Relaxed surfaces of Hf7ZrO16 (P-1)

Miller indices refer to the conventional cell with roughly a = 8.5 Å, b = 8.5 Å, c = 9.6 Å, alpha = 110.8°, beta = 107.8°, gamma = 104.9°. A slab's termination, or an adsorbate's site, needn't be the most stable one. Unless it was free, the lattice is the bulk crystal's, which may come from another functional.

A (11-3) slab (56 Hf, 128 O and 8 Zr atoms), relaxed in r2SCAN:
192
Lattice="13.4719 0 0 6.4581 13.072 0 0 0 26.9434" pbc="T T F"
O 11.529 5.247 7.506
O 4.806 5.259 7.493
O 8.007 11.776 7.5
O 14.756 11.783 7.502
O 15.275 4.383 7.938
O 11.793 10.918 7.947
O 3.297 1.072 8.047
O 8.55 4.396 7.955
O 18.515 10.935 7.953
O 10.034 1.047 8.063
O 6.53 7.585 8.064
O 13.26 7.59 8.062
O 6.392 3.245 8.445
Hf 13.278 5.349 8.399
Hf 6.561 5.354 8.406
O 9.624 9.757 8.423
Zr 9.765 11.885 8.371
Hf 16.504 11.893 8.397
O 13.126 3.239 8.456
O 16.36 9.786 8.459
O 7.007 0.862 8.624
O 13.744 0.857 8.634
O 16.974 7.412 8.622
Hf 1.654 2.448 8.669
Hf 8.386 2.448 8.666
O 10.24 7.389 8.652
Hf 4.884 8.993 8.668
Hf 11.626 8.978 8.662
Zr 3.431 5.339 8.894
Hf 10.163 5.335 8.927
Hf 6.644 11.875 8.934
Hf 13.389 11.874 8.919
Hf 5.079 1.745 8.954
Hf 11.818 1.741 8.96
Hf 8.31 8.275 8.958
Hf 15.047 8.283 8.959
O 3.617 3.177 9.462
O 10.356 3.182 9.45
O 6.853 9.724 9.456
O 13.593 9.724 9.459
O 8.149 6.288 9.656
O 14.884 6.297 9.652
O 11.388 12.836 9.651
O 18.119 12.826 9.657
O 5.362 5.479 9.99
O 12.089 5.477 9.992
O 8.567 12.024 9.986
O 15.309 12.028 9.988
O 1.416 2.713 10.632
O 8.141 2.705 10.625
O 4.65 9.247 10.63
O 11.39 9.247 10.623
O 5.37 2.007 11.013
O 12.115 1.997 11.015
O 8.591 8.532 11.011
O 15.338 8.539 11.013
O 3.167 5.114 11.244
O 9.905 5.128 11.225
O 6.389 11.651 11.232
O 13.126 11.652 11.233
Hf 3.369 2.94 11.565
Zr 10.109 2.932 11.569
Hf 6.597 9.47 11.564
Hf 13.335 9.471 11.564
O 3.201 0.894 11.725
O 9.937 0.88 11.73
O 6.43 7.425 11.733
O 13.167 7.428 11.728
Hf 8.379 6.482 11.782
Hf 15.119 6.481 11.774
Hf 11.61 13.027 11.775
Hf 18.345 13.014 11.778
Hf 5.123 5.853 11.979
Hf 11.862 5.858 11.98
Hf 8.35 12.399 11.978
Hf 15.08 12.386 11.979
O 7.067 4.942 12.078
O 13.805 4.944 12.075
O 10.292 11.492 12.076
O 17.027 11.477 12.076
Hf 6.872 2.924 12.258
Hf 13.616 2.926 12.26
Zr 10.103 9.468 12.257
Hf 16.84 9.46 12.258
O 3.614 7.269 12.547
O 0.385 0.731 12.557
O 7.118 0.733 12.555
O 10.347 7.256 12.565
O 4.899 3.825 12.764
O 11.645 3.836 12.767
O 8.118 10.371 12.763
O 14.86 10.36 12.759
O 2.057 3.078 13.125
O 8.786 3.082 13.125
O 5.286 9.618 13.121
O 12.028 9.623 13.126
O 4.961 0.323 13.818
O 11.703 0.319 13.818
O 8.189 6.855 13.823
O 14.919 6.851 13.817
O 5.358 6.103 14.18
O 12.087 6.113 14.185
O 8.576 12.649 14.18
O 15.302 12.637 14.176
O 6.632 2.67 14.387
O 13.371 2.669 14.388
O 9.862 9.205 14.397
O 16.6 9.217 14.378
Hf 6.873 0.475 14.683
Hf 13.617 0.477 14.685
Hf 10.107 7.013 14.685
Zr 16.844 7.006 14.686
O 3.183 4.981 14.867
O 9.92 4.996 14.868
O 6.408 11.532 14.865
O 13.142 11.529 14.869
Hf 5.126 4.075 14.966
Hf 11.867 4.087 14.965
Hf 8.353 10.62 14.965
Hf 15.086 10.615 14.963
O 3.816 2.508 15.219
O 10.552 2.521 15.213
Hf 1.865 3.447 15.169
Hf 8.602 3.459 15.165
O 7.046 9.049 15.211
O 13.78 9.046 15.216
Hf 5.096 9.992 15.161
Hf 11.828 9.993 15.17
Hf 3.649 0.461 15.379
Zr 10.38 0.469 15.374
Hf 6.878 7.004 15.379
Hf 13.613 7.002 15.38
O 7.086 4.823 15.712
O 13.821 4.821 15.71
O 17.042 11.345 15.719
O 10.308 11.36 15.699
O 1.647 1.394 15.93
O 8.374 1.405 15.929
O 4.884 7.941 15.932
O 11.609 7.935 15.93
O 5.601 0.689 16.312
O 12.348 0.697 16.319
O 8.825 7.226 16.314
O 15.557 7.227 16.321
O 4.908 4.45 16.958
O 11.638 4.446 16.955
O 8.113 10.994 16.953
O 14.858 10.997 16.951
O 2.087 3.638 17.293
O 8.828 3.648 17.287
O 5.326 10.185 17.288
O 12.063 10.177 17.292
O 3.4 0.224 17.481
O 10.133 0.219 17.493
O 6.622 6.75 17.487
O 13.354 6.749 17.485
Hf 1.938 1.657 17.989
Hf 8.671 1.66 17.984
Hf 6.831 4.598 18.01
Hf 13.559 4.6 18.024
Hf 5.165 8.199 17.986
Hf 11.9 8.19 17.984
Zr 10.044 11.135 18.049
Hf 16.784 11.139 18.017
Hf 5.363 0.954 18.275
Hf 12.103 0.954 18.277
O 6.745 2.544 18.309
O 13.482 2.54 18.32
Hf 8.591 7.48 18.276
Hf 15.321 7.496 18.282
O 9.973 9.061 18.321
O 16.707 9.085 18.292
O 0.625 0.157 18.499
O 7.363 0.162 18.487
Hf 10.443 4.58 18.546
O 3.851 6.716 18.52
O 10.588 6.687 18.484
Hf 6.914 11.119 18.537
Hf 13.669 11.125 18.544
Zr 3.71 4.589 18.573
O 3.72 2.33 18.897
O 10.455 2.354 18.881
O 6.945 8.888 18.88
O 13.687 8.883 18.882
O 8.433 5.539 18.991
O 15.154 5.555 18.996
O 11.672 12.091 19.006
O 18.397 12.078 18.988
O 5.468 4.698 19.443
O 12.191 4.691 19.441
O 15.419 11.226 19.437
O 8.669 11.215 19.45

A (-311) slab (56 Hf, 128 O and 8 Zr atoms), relaxed in r2SCAN:
192
Lattice="14.5803 0 0 -6.1577 13.4892 0 0 0 25.8474" pbc="T T F"
O 0.567 0.968 7.584
O 7.865 0.973 7.607
O -2.516 7.717 7.601
O 4.774 7.718 7.598
O 4.963 1.672 7.871
O 12.224 1.669 7.86
O -0.243 5.858 7.925
O 7.066 5.865 7.926
O 1.869 8.431 7.865
O 9.167 8.42 7.871
O -3.305 12.621 7.937
O 3.988 12.606 7.933
O 3.298 5.007 8.117
O 10.543 5.029 8.128
O 0.189 11.772 8.132
O 7.475 11.767 8.125
Hf -2.208 6.014 8.546
Hf 5.111 6.016 8.537
Hf -5.262 12.754 8.542
Hf 2.034 12.757 8.541
Zr 1.511 6.436 8.585
Hf 8.811 6.439 8.607
Hf -1.552 13.187 8.615
Hf 5.733 13.188 8.611
Zr -0.433 2.216 8.758
Hf 6.849 2.203 8.791
Hf -3.524 8.952 8.784
Hf 3.763 8.95 8.787
Hf 3.556 2.979 8.88
Hf 10.824 2.971 8.882
Hf 0.457 9.726 8.88
Hf 7.742 9.727 8.869
O 1.495 2.978 9.242
O 8.765 2.972 9.25
O 5.464 3.854 9.208
O 12.721 3.866 9.199
O -1.604 9.724 9.239
O 5.681 9.72 9.242
O 2.369 10.603 9.204
O 9.658 10.608 9.185
O 6.551 0.433 9.719
O 13.847 0.43 9.706
O 3.475 7.184 9.715
O 10.764 7.179 9.717
O 3.594 1.103 9.849
O 10.874 1.1 9.846
O 0.49 7.85 9.841
O 7.783 7.844 9.83
O 1.257 5.459 10.385
O 8.562 5.456 10.381
O -1.817 12.204 10.388
O 5.476 12.206 10.389
O -1.661 6.114 10.578
O 5.618 6.111 10.576
O -4.737 12.871 10.574
O 2.555 12.86 10.576
O 3.471 3.647 10.818
O 10.755 3.637 10.82
O 0.387 10.388 10.818
O 7.667 10.38 10.807
O -0.418 2.695 10.995
O 6.87 2.684 11.002
O -3.492 9.43 10.988
O 3.786 9.434 10.996
Hf 1.445 3.665 11.309
Hf 8.731 3.665 11.31
Hf -1.638 10.411 11.308
Hf 5.643 10.41 11.307
Hf 5.37 4.161 11.434
Hf 12.658 4.159 11.431
Hf 2.289 10.904 11.431
Zr 9.575 10.903 11.43
Hf 3.296 0.117 11.597
Hf 10.589 0.114 11.597
Hf 0.218 6.859 11.591
Zr 7.508 6.867 11.594
Hf -0.11 0.589 11.702
Hf 7.18 0.583 11.705
Hf -3.181 7.325 11.709
Hf 4.096 7.323 11.708
O 1.784 1.571 12.026
O 9.073 1.564 12.019
O -1.294 8.31 12.027
O 5.979 8.321 12.029
O 5.178 0.591 12.193
O 12.471 0.603 12.185
O 2.097 7.335 12.192
O 9.399 7.346 12.191
O -0.105 4.89 12.456
O 7.186 4.882 12.455
O -3.174 11.64 12.457
O 4.106 11.633 12.455
O 4.297 5.556 12.665
O 11.586 5.556 12.661
O 1.222 12.299 12.656
O 8.498 12.309 12.664
O 4.931 3.172 13.186
O 12.22 3.172 13.182
O 1.861 9.907 13.183
O 9.138 9.917 13.191
O 2.042 3.838 13.392
O 9.331 3.846 13.392
O -1.047 10.577 13.39
O 6.253 10.584 13.392
O -0.161 1.392 13.656
O 7.119 1.381 13.657
O -3.241 8.136 13.654
O 4.046 8.124 13.662
O 3.23 0.417 13.821
O 10.538 0.407 13.818
O 0.153 7.157 13.822
O 7.444 7.163 13.828
Hf 5.118 1.403 14.138
Hf 12.421 1.405 14.14
Hf 2.047 8.138 14.146
Hf 9.338 8.145 14.143
Hf 1.719 1.869 14.257
Zr 9.009 1.86 14.253
Hf -1.359 8.61 14.25
Hf 5.929 8.614 14.25
Hf 3.86 4.568 14.416
Hf 11.148 4.566 14.414
Zr 0.784 11.313 14.417
Hf 8.071 11.313 14.416
Hf 0.492 5.062 14.538
Hf 7.787 5.063 14.538
Hf -2.583 11.806 14.539
Hf 4.716 11.807 14.54
O 9.647 6.043 14.845
O 2.354 6.033 14.853
O -0.729 12.787 14.859
O 6.574 12.782 14.851
O -1.535 5.081 15.03
O 5.762 5.09 15.027
O -4.608 11.828 15.029
O 2.692 11.836 15.04
O 3.598 2.614 15.27
O 10.9 2.617 15.271
O 0.516 9.345 15.273
O 7.804 9.357 15.271
O 0.679 3.269 15.462
O 7.955 3.272 15.466
O -2.403 10.013 15.459
O 4.884 10.011 15.458
O 1.446 0.878 16.006
O 8.734 0.883 16.017
O -1.657 7.624 15.998
O 5.643 7.627 16.001
O 5.754 1.548 16.13
O 13.043 1.544 16.132
O 2.67 8.297 16.142
O 9.967 8.295 16.128
O 3.796 4.862 16.649
O 11.053 4.874 16.639
O 0.442 5.749 16.606
O 7.752 5.755 16.598
O 7.99 11.614 16.643
O -2.617 12.493 16.608
O 4.678 12.496 16.605
O 0.702 11.609 16.663
Hf -1.62 5.748 16.967
Hf 5.693 5.757 16.966
Hf -4.678 12.49 16.967
Hf 2.617 12.49 16.978
Zr 2.37 6.512 17.089
Hf 9.669 6.524 17.057
Hf -0.696 13.265 17.063
Hf 6.596 13.267 17.061
Hf 7.706 2.288 17.241
Hf -2.669 9.03 17.232
Hf 4.626 9.029 17.236
Zr 0.426 2.292 17.262
Hf 4.145 2.713 17.301
Hf 11.406 2.712 17.311
Hf 1.041 9.462 17.306
Hf 8.326 9.459 17.306
O -1.361 3.72 17.73
O 5.974 3.698 17.719
O -4.41 10.445 17.715
O 2.884 10.45 17.722
O 2.18 2.87 17.923
O 9.451 2.863 17.922
O -0.916 9.596 17.91
O 6.371 9.61 17.914
O 0.068 0.296 17.982
O 7.35 0.308 17.976
O -3.027 7.055 17.976
O 4.293 7.059 17.987
O 4.453 1.011 18.247
O 11.743 1.009 18.249
O 8.652 7.755 18.241
O 1.369 7.76 18.264

A (1-31) slab (56 Hf, 128 O and 8 Zr atoms), relaxed in r2SCAN:
192
Lattice="14.5704 0 0 6.1588 13.496 0 0 0 25.8511" pbc="T T F"
O 2.114 2.398 7.604
O 9.398 2.393 7.606
O 5.191 9.134 7.593
O 12.48 9.154 7.608
O 6.493 1.701 7.875
O 13.775 1.7 7.865
O 11.677 4.247 7.927
O 4.397 4.255 7.93
O 9.588 8.467 7.866
O 16.857 8.451 7.871
O 7.497 11.013 7.92
O 14.762 11.008 7.933
O 7.877 5.073 8.122
O 15.175 5.097 8.129
O 10.966 11.845 8.135
O 18.233 11.844 8.129
Hf 2.442 4.104 8.535
Hf 9.722 4.1 8.538
Zr 5.53 10.841 8.513
Hf 12.81 10.856 8.541
Hf 6.144 3.679 8.613
Hf 13.424 3.67 8.605
Hf 9.242 10.439 8.62
Hf 16.508 10.431 8.615
Hf 1.095 1.165 8.787
Hf 8.379 1.167 8.792
Hf 4.161 7.91 8.797
Hf 11.461 7.92 8.788
Hf 5.075 0.401 8.883
Hf 12.36 0.396 8.881
Hf 15.44 7.145 8.875
Zr 8.152 7.157 8.855
O 3.015 0.399 9.247
O 10.066 6.263 9.187
O 17.355 6.267 9.198
O 13.38 7.143 9.231
O 13.145 13.013 9.202
O 20.424 13.023 9.203
O 10.297 0.398 9.255
O 6.081 7.147 9.252
O 8.088 2.938 9.719
O 15.366 2.937 9.707
O 11.167 9.691 9.721
O 18.451 9.68 9.717
O 5.116 2.276 9.846
O 12.401 2.273 9.841
O 8.196 9.036 9.838
O 15.481 9.023 9.844
O 5.883 4.662 10.389
O 13.164 4.652 10.382
O 8.966 11.413 10.395
O 16.25 11.408 10.39
O 2.964 4.015 10.574
O 10.241 4.009 10.577
O 6.041 10.761 10.588
O 13.323 10.755 10.578
O 8.081 6.486 10.812
O 15.377 6.485 10.81
O 11.163 13.231 10.818
O 18.446 13.23 10.819
O 1.119 0.676 10.993
O 8.399 0.687 11.003
O 4.193 7.435 11.004
O 11.471 7.437 10.991
Hf 6.058 6.459 11.308
Zr 13.339 6.45 11.309
Hf 9.136 13.208 11.313
Hf 16.42 13.206 11.309
Hf 9.973 5.964 11.43
Hf 17.271 5.966 11.436
Hf 13.061 12.707 11.429
Hf 20.344 12.709 11.432
Hf 4.832 3.264 11.595
Hf 12.109 3.26 11.594
Hf 7.909 10.014 11.598
Hf 15.198 10.008 11.595
Zr 1.426 2.805 11.707
Hf 8.714 2.799 11.709
Hf 4.512 9.549 11.71
Hf 11.791 9.546 11.713
O 3.327 1.804 12.03
O 10.606 1.81 12.025
O 6.401 8.557 12.026
O 13.679 8.568 12.033
O 6.713 2.781 12.184
O 13.986 2.778 12.195
O 9.788 9.527 12.194
O 17.08 9.533 12.191
O 14.876 11.979 12.443
O 4.512 5.233 12.454
O 11.79 5.226 12.456
O 7.593 11.981 12.459
O 8.9 4.571 12.66
O 16.191 4.58 12.667
O 11.984 11.315 12.663
O 19.268 11.319 12.667
O 6.466 0.195 13.184
O 13.757 0.203 13.191
O 9.548 6.952 13.184
O 16.832 6.955 13.188
O 6.652 6.289 13.392
O 13.94 6.292 13.408
O 9.734 13.037 13.397
O 17.026 13.045 13.395
O 1.374 1.994 13.667
O 8.671 1.997 13.656
O 4.457 8.744 13.658
O 11.736 8.738 13.66
O 4.76 2.971 13.821
O 12.051 2.965 13.826
O 7.844 9.713 13.826
O 15.137 9.703 13.818
Zr 6.66 1.97 14.144
Hf 13.943 1.976 14.142
Hf 9.734 8.721 14.141
Hf 17.025 8.725 14.139
Hf 3.255 1.511 14.256
Hf 10.549 1.515 14.257
Hf 6.336 8.256 14.253
Hf 13.618 8.263 14.256
Hf 8.472 5.561 14.42
Hf 15.755 5.564 14.422
Hf 11.545 12.305 14.415
Hf 18.843 12.307 14.421
Hf 5.11 5.063 14.538
Hf 12.396 5.065 14.542
Hf 8.187 11.812 14.543
Zr 15.477 11.82 14.542
O 14.258 4.088 14.849
O 10.052 10.835 14.847
O 6.968 4.099 14.858
O 17.345 10.834 14.86
O 3.083 5.039 15.033
O 10.37 5.041 15.032
O 6.164 11.784 15.039
O 13.439 11.786 15.041
O 5.123 0.76 15.277
O 12.416 0.765 15.274
O 8.205 7.51 15.263
O 15.493 7.515 15.273
O 2.204 0.112 15.462
O 9.493 0.123 15.469
O 5.279 6.858 15.456
O 12.566 6.863 15.461
O 2.971 2.499 16.005
O 10.257 2.501 16.01
O 6.049 9.234 16.013
O 13.335 9.248 16.007
O 7.292 1.838 16.144
O 14.569 1.837 16.132
O 10.365 8.591 16.134
O 17.649 8.58 16.13
O 5.071 4.376 16.604
O 12.36 4.377 16.596
O 8.392 5.247 16.648
O 15.671 5.258 16.649
O 8.165 11.124 16.599
O 15.436 11.127 16.62
O 11.461 12.004 16.654
O 18.75 12.008 16.664
Hf 3.012 4.373 16.968
Hf 10.297 4.379 16.97
Zr 6.094 11.113 16.996
Hf 13.376 11.125 16.976
Hf 6.992 3.61 17.065
Hf 14.278 3.608 17.059
Hf 10.084 10.361 17.055
Hf 17.355 10.351 17.063
Hf 1.943 1.096 17.238
Hf 9.233 1.105 17.246
Hf 5.004 7.831 17.232
Hf 12.308 7.84 17.236
Hf 5.645 0.671 17.316
Hf 12.936 0.675 17.314
Zr 8.716 7.43 17.338
Hf 16.006 7.414 17.31
O 3.28 6.426 17.716
O 10.583 6.426 17.722
O 6.368 13.197 17.729
O 13.641 13.174 17.722
O 3.69 0.52 17.922
O 10.98 0.528 17.924
O 6.749 7.257 17.931
O 14.054 7.263 17.918
O 1.594 3.073 17.976
O 8.883 3.075 17.986
O 4.657 9.804 17.985
O 11.959 9.819 17.98
O 5.973 2.376 18.248
O 13.259 2.382 18.245
O 16.336 9.117 18.243
O 9.055 9.137 18.258

A (101) slab (42 Hf, 96 O and 6 Zr atoms), relaxed in r2SCAN:
144
Lattice="8.5022 0 0 -1.2103 14.5201 0 0 0 29.6343" pbc="T T F"
O 3.003 4.978 7.739
O 2.378 12.255 7.733
O 0.841 2.605 7.944
O 0.232 9.872 7.935
O 3.367 1.389 8.249
O 2.768 8.671 8.241
Zr 2.388 6.676 8.565
Hf 1.769 13.931 8.59
Hf 2.554 3.181 8.689
O 0.241 6.962 8.724
Hf 1.942 10.464 8.681
O -0.342 14.221 8.736
Hf -0.05 1.634 9.389
Hf -0.658 8.891 9.376
O 6.328 1.435 9.814
O 7.653 3.542 9.806
O 5.727 8.692 9.814
O 7.044 10.803 9.8
O 1.593 5.025 9.866
O 0.99 12.289 9.869
Hf -0.397 5.512 10.075
Hf -1.005 12.77 10.081
O 3.583 6.671 10.207
O 2.972 13.927 10.203
O 1.59 2.16 10.396
O 6.033 5.325 10.417
O 0.977 9.427 10.385
O 5.426 12.585 10.42
O 3.12 10.839 10.646
Hf 5.798 3.229 10.727
O 3.719 3.575 10.655
Hf 5.196 10.487 10.728
O 8.14 0.072 10.991
O 7.546 7.332 11.001
Hf 5.373 7.136 11.166
Hf 4.758 14.396 11.161
Hf 2.576 5.445 11.636
Hf 1.965 12.71 11.646
O 4.817 1.63 11.994
O 4.229 8.887 11.999
Hf 2.742 2.047 12.062
O 0.254 5.232 12.058
Zr 2.139 9.302 12.052
O -0.348 12.489 12.057
O 2.383 0.007 12.155
O 1.765 7.255 12.156
O 6.751 3.22 12.472
O 6.148 10.486 12.475
O 4.348 5.888 12.577
O 3.739 13.144 12.577
O 0.792 1.873 12.99
O 2.282 3.901 13.042
Hf -0.214 7.116 13.018
O 0.172 9.121 12.993
Zr -0.823 14.382 13.028
O 1.666 11.164 13.05
O 6.777 0.26 13.177
O 6.191 7.519 13.182
Hf 0.021 3.678 13.465
Hf -0.583 10.928 13.47
Hf 5.65 2.017 13.918
Hf 5.052 9.279 13.925
O 3.466 1.793 14.242
O 7.348 5.478 14.273
O 2.865 9.057 14.252
O 6.738 12.735 14.285
Hf 5.26 5.9 14.409
Hf 4.651 13.157 14.411
O 4.942 3.854 14.474
O 4.336 11.116 14.475
O 0.832 6.994 14.767
O 0.23 14.255 14.78
O 7.4 2.554 14.855
O 6.799 9.815 14.868
Hf 2.98 3.652 15.223
O 3.295 5.693 15.159
Hf 2.37 10.909 15.225
O 2.688 12.955 15.16
O 0.893 4.074 15.349
O 5.375 0.496 15.393
O 4.765 7.752 15.382
O 0.283 11.331 15.361
Hf 3.191 0.272 15.717
Hf 2.578 7.53 15.709
Hf -0.288 5.881 16.164
Hf -0.892 13.131 16.169
O 2.064 2.029 16.457
O 1.44 9.29 16.452
O 8.049 0.416 16.644
Zr -0.049 2.427 16.607
O 5.964 5.645 16.584
O 7.459 7.688 16.641
Hf -0.657 9.693 16.616
O 5.348 12.908 16.593
O 3.892 3.665 17.057
O 3.283 10.921 17.057
O 1.483 6.323 17.159
O 0.88 13.589 17.163
O 6.458 2.282 17.48
O 5.866 9.554 17.479
Hf 6.099 0.241 17.572
O 4.024 0.659 17.641
O 7.979 4.32 17.578
Zr 5.491 7.507 17.583
O 3.402 7.922 17.636
O 7.377 11.577 17.577
Hf 5.665 4.099 17.988
Hf 5.054 11.364 17.998
Hf 2.873 2.413 18.473
Hf 2.257 9.673 18.468
O 0.701 2.217 18.643
O 0.085 9.477 18.634
Hf 2.435 6.322 18.906
Hf 1.832 13.58 18.907
O 4.511 5.971 18.988
O 3.911 13.234 18.98
O 7.251 0.129 19.238
O 2.204 4.224 19.214
O 6.654 7.382 19.25
O 1.597 11.484 19.217
O 4.659 2.882 19.431
O 4.048 10.138 19.427
Hf 0.134 4.039 19.554
Hf -0.475 11.297 19.559
O 2.513 0.854 19.82
O 6.641 4.52 19.766
O 0.586 6.006 19.834
O 1.903 8.117 19.821
O 6.038 11.784 19.769
O -0.022 13.267 19.829
Hf 0.389 0.655 20.246
Hf -0.214 7.918 20.258
O 7.973 2.588 20.899
O 7.39 9.847 20.91
Hf 5.076 13.628 20.946
Hf 5.861 2.878 21.044
Hf 5.689 6.345 20.954
Zr 5.243 10.133 21.07
O 5.474 0.9 21.386
O 4.863 8.138 21.394
O 7.398 6.937 21.699
O 6.789 14.204 21.691
O 5.252 4.554 21.901
O 4.628 11.832 21.895
